Relaxed point defects in Ti4N5 (I4/m)

Each is one defect in a periodic cell, named by the atoms that it adds and removes. Nearby atoms may have rearranged, and its site needn't be the most stable one. Unless it was free, the lattice is the bulk crystal's, which may come from another functional.

Na in place of one Ti atom (N40NaTi31), relaxed in r2SCAN:
72
Lattice="-6.6548 6.6548 0 -6.6548 -6.6548 0 6.6548 0 8.2663" pbc="T T T"
Na -5.932 -4.682 0.001
N -7.991 -4.032 0.001
N -5.412 -2.463 0.002
Ti -7.307 -1.9 0.001
N -9.219 -1.251 0.001
N -2.614 -1.224 0.001
Ti -4.68 -0.678 0.002
Ti -11.486 -0.649 0.001
N -6.635 0.014 0.001
Ti -8.626 0.682 0.002
Ti -1.849 0.683 0.002
N -10.578 1.148 0.002
N -4.056 1.255 0.001
Ti -5.982 1.87 0.001
N -7.882 2.565 0.001
N -5.421 4.065 0.001
Ti -7.351 4.701 0.001
N -6.705 6.491 0.001
Ti -4.041 -5.265 2.032
N -3.327 -3.326 2.045
Ti -1.397 2.652 2.018
Ti -5.252 -2.659 2.058
N -7.385 -2.094 2.073
N -0.748 -2.118 2.076
Ti -9.29 -1.39 2.051
Ti -2.643 -1.408 2.065
N -4.545 -0.708 2.076
N -8.752 0.718 2.08
N -2.074 0.738 2.059
Ti -4.002 1.41 2.058
N -5.903 2.105 2.052
Ti -8.082 2.64 2.07
N -3.327 3.337 2.074
Ti -5.226 4.007 2.06
N -4.563 5.94 2.061
N -5.88 -4.508 2.207
N -4.038 -5.427 4.146
N -1.23 -4.073 4.117
Ti -7.326 -1.888 4.142
Ti -0.672 -1.89 4.128
N -2.605 -1.228 4.131
Ti -4.699 -0.695 4.121
Ti 1.955 -0.694 4.147
N -6.656 -0.004 4.128
N -0.001 -0.004 4.14
Ti -8.607 0.706 4.137
Ti -1.951 0.705 4.131
N -4.039 1.228 4.123
Ti -5.98 1.892 4.124
Ti 0.675 1.892 4.145
N -5.422 4.095 4.115
N -2.605 5.427 4.138
N -5.422 -2.56 4.154
N -1.23 2.582 4.152
N -5.881 2.147 6.062
N -2.075 -5.917 6.21
N -3.327 -3.318 6.195
Ti 1.403 -2.66 6.21
Ti -5.224 -2.648 6.209
N -0.73 -2.095 6.196
Ti -2.634 -1.389 6.218
N -4.562 -0.715 6.209
N 2.109 -0.709 6.192
N -2.099 0.718 6.189
Ti -4.04 1.389 6.237
Ti 2.653 1.409 6.211
N 0.753 2.105 6.217
Ti -1.428 2.64 6.199
N -3.328 3.329 6.224
N -0.749 4.537 6.192
Ti -2.643 5.248 6.204
Ti -1.397 -4.004 6.251

Na in place of one N atom (N39NaTi32), relaxed in r2SCAN:
72
Lattice="-6.6548 6.6548 0 -6.6548 -6.6548 0 6.6548 0 8.2663" pbc="T T T"
Na 0.003 0.002 1.824
Ti -3.976 -5.185 2.046
N -5.915 -4.551 2.027
N -7.353 -2.079 2.048
N -0.732 -2.1 2.027
Ti -2.672 -1.466 2.045
N -4.57 -0.7 2.048
N -8.732 0.704 2.048
N -2.098 0.738 2.027
N -5.949 2.083 2.048
Ti -1.464 2.677 2.046
Ti -5.184 3.981 2.046
N -4.549 5.921 2.027
N -3.324 -3.325 2.053
Ti -5.32 -2.588 2.1
Ti -9.241 -1.329 2.1
Ti -4.062 1.333 2.1
Ti -7.983 2.592 2.1
N -3.324 3.329 2.053
N -4.043 -5.395 4.1
N -1.226 -4.033 4.126
N -5.422 -2.618 4.126
Ti -0.679 -1.953 4.114
Ti -7.354 -1.909 4.119
N -2.605 -1.256 4.1
Ti -4.739 -0.701 4.12
Ti 1.959 -0.681 4.114
N -6.651 0.002 4.125
N 0.003 0.002 4.104
Ti -8.563 0.705 4.12
Ti -1.951 0.685 4.114
N -4.032 1.232 4.126
Ti -5.948 1.913 4.119
Ti 0.686 1.957 4.114
N -1.255 2.61 4.1
N -5.393 4.049 4.1
N -2.616 5.427 4.126
Ti 1.474 -2.619 6.122
Ti -2.617 -1.468 6.122
Ti 2.624 1.472 6.123
Ti -1.467 2.623 6.122
N -2.09 -5.928 6.197
Ti -1.324 -4.04 6.163
N -3.324 -3.325 6.159
Ti -5.324 -2.611 6.163
N -0.71 -2.092 6.171
N -4.558 -0.723 6.197
N 2.098 -0.711 6.171
N -2.091 0.715 6.171
Ti -4.038 1.33 6.163
N -5.926 2.095 6.197
N 0.717 2.096 6.171
N -3.324 3.33 6.159
N -0.721 4.564 6.197
Ti -2.61 5.328 6.163
Ti 0.832 -4.405 8.222
N 1.284 -2.588 8.231
Ti -0.673 -1.876 8.236
N -2.587 -1.279 8.231
Ti -4.403 -0.827 8.222
Ti 1.881 -0.675 8.236
N 0.003 0.002 8.228
Ti -1.874 0.679 8.236
Ti 4.41 0.831 8.222
N 2.594 1.282 8.231
Ti 0.68 1.88 8.236
N -1.277 2.592 8.231
Ti -0.825 4.409 8.222
N -1.171 -4.12 8.252
N 4.126 -1.172 8.253
N -4.119 1.176 8.253
N 1.178 4.124 8.253
